Trigonal NbMoMgC from first principles

NbMoMgC was built from NbVInC (P-3m1; itself a constructed crystal) by replacing V by Mo, then replacing In by Mg.

Structure relaxed by r2SCAN in our DFT code. Also run on that structure: the hybrid HSE06 (our DFT code). Relaxed separately: PBEsol (our DFT code) and the machine-learned potential PET-OMAD-S.

Computing times, on virtual CPUs of a shared AMD EPYC server
Method | k-points | One run
r2SCAN (our DFT code) | 15×15×3 | 49 s on 1 CPU
r2SCAN (GPAW) | 15×15×3 | not given
PBEsol (our DFT code) | 15×15×3 | 30 s on 1 CPU
r2SCAN+SOC (our DFT code) | 15×15×3 | 60 s on 4 CPUs
MS0 (VASP) | 15×15×3 | not given
HSE06 (our DFT code) | 12×12×3 | 36 s on 6 CPUs
HSEsol (our DFT code) | 12×12×3 | 33 s on 6 CPUs
PET-OMAD-S | n/a | under 1 s on 1 CPU
PBEsol+DMFT (w2dynamics) | 14×14×4 | not given
One run is the wall time to compute the 8-atom cell from scratch, at fixed geometry with those k-points, plus any analysis of its bands, orbitals and charges, which differs between methods. DMFT's k-points and times are for primitive cells, which can have fewer atoms, and one run covers its bands and all the iterations of its loop.

The formation energy's elemental references include diamond-cubic C. HSE06 tends to make a metal's bands too wide and its moments too large, so a GGA is often nearer to measurement. The density of states is a broadened average over interpolated bands, and can be 20% or more from the value at the Fermi level itself.

{"space_group": "P-3m1 (No. 164)", "abc_angstrom": [3.105, 3.105, 14.57], "angles": [90, 90, 120], "sites": [["C", "1a", 0, 0, 0], ["C", "1b", 0, 0, 0.5], ["Mo", "2d", 0.3333, 0.6667, 0.4231], ["Nb", "2d", 0.3333, 0.6667, 0.0838], ["Mg", "2d", 0.6667, 0.3333, 0.2591]]}

Property | r2SCAN | HSE06 | PBEsol | PET-OMAD-S
Formation energy (eV/atom) | −0.182 | n/a | −0.172 | −0.176
Volume per atom (Å³) | 15.20 | n/a | 14.94 | 14.82
Bulk modulus (GPa) | n/a | n/a | 135 | 124
Density of states at E_F (states/eV per atom) | 0.61 | 0.49 | 0.64 | n/a
Shear modulus (GPa) | n/a | n/a | 90 | 79
Debye temperature from elasticity (K) | n/a | n/a | 506 | 474
Highest phonon at Γ (cm⁻¹) | n/a | n/a | 668 | 700

It has no band gap in r2SCAN, and the states at the Fermi level are mainly Mo d and Nb d. It has none in HSE06 or HSEsol either. Dynamical mean-field theory (PBEsol+DMFT in w2dynamics; U = 3.2 eV and J = 0.53 eV on Mo d; U = 3 eV and J = 0.48 eV on Nb d) describes the paramagnet at 600 K. Such results depend on U and J. The paramagnet is a Fermi liquid. It has a mass enhancement of 1.1 and no large unscreened d moment.

At 0 K, PBEsol finds no imaginary vibration at the zone centre.